Computed properties of Ba4H4Se4I3Br (Cm)

Ba4H4Se4I3Br was built from BaHSI (P63mc; itself a constructed crystal) by replacing S by Se, then replacing 25% of the I by Br in an ordered pattern.

Method
We optimised the atoms and lattice with plane-wave r2SCAN in VASP, keeping the symmetry. We then ran the hybrid HSE06 (VASP) on the result. For comparison we relaxed it with PBEsol (Quantum ESPRESSO).

Computing times, on virtual CPUs of a shared Intel Xeon server
Method | k-points | One run
r2SCAN (VASP) | 5×5×5 | not given
r2SCAN (GPAW) | 5×5×5 | 20 min on 8 CPUs
PBEsol (Quantum ESPRESSO) | 5×5×5 | not given
r2SCAN+D3(BJ) (VASP) | 5×5×5 | not given
MS-PBEl (VASP) | 5×5×5 | not given
r2SCANh (VASP) | 3×3×3 | not given
HSE06 (VASP) | 3×3×3 | not given
One run is the wall time to compute the 16-atom cell from scratch, at fixed geometry with those k-points, plus any analysis of its bands, orbitals and charges, which differs between methods. Semilocal runs correct the energies, forces and stresses of HSE06 (VASP) for a coarse k-mesh, and a single run's time leaves them out.

Spin-orbit coupling is left out of the properties listed below, though the crystal holds I. The formation energy's elemental references include the Br2 molecule and the I2 molecule. The HSE06 k-mesh is coarse, which can put its gap about 0.05 eV off.

Structure
Monoclinic, Cm (No. 8), with a = 23.575 Å, b = 5.455 Å, c = 9.416 Å, β = 113.4°
H 2a (0.0997, 0, 0.087), 2a (0.6039, 0, 0.613), 2a (0.3418, 0, 0.348), 2a (0.8475, 0, 0.840)
Se 2a (0.0322, 0, 0.029), 2a (0.5365, 0, 0.536), 2a (0.2743, 0, 0.278), 2a (0.7800, 0, 0.780)
Br 2a (0.1590, 0, 0.497)
I 2a (0.6555, 0, 0.987), 2a (0.9056, 0, 0.565), 2a (0.4087, 0, 0.082)
Ba 2a (0.0020, 0, 0.336), 2a (0.4908, 0, 0.822), 2a (0.7354, 0, 0.408), 2a (0.2419, 0, 0.906)

Properties
Method | Band gap (eV) | Formation energy (eV/atom) | Volume per atom (Å³) | Harmonic-mean hole mass (m_e)
r2SCAN | 3.62 | −1.468 | 34.74 | 2.22
HSE06 | 4.26 | n/a | n/a | n/a
PBEsol | 3.02 | −1.287 | 32.96 | 2.03

In r2SCAN the gap is indirect; the valence edge is mainly Se p and I p.

Stability
At 0 K, the machine-learned potential PET-OMat-S finds no imaginary vibration in a supercell of 32 atoms. Its r2SCAN energy of mixing from BaHSeI and BaHSeBr in the P63mc structure is +4 meV/atom.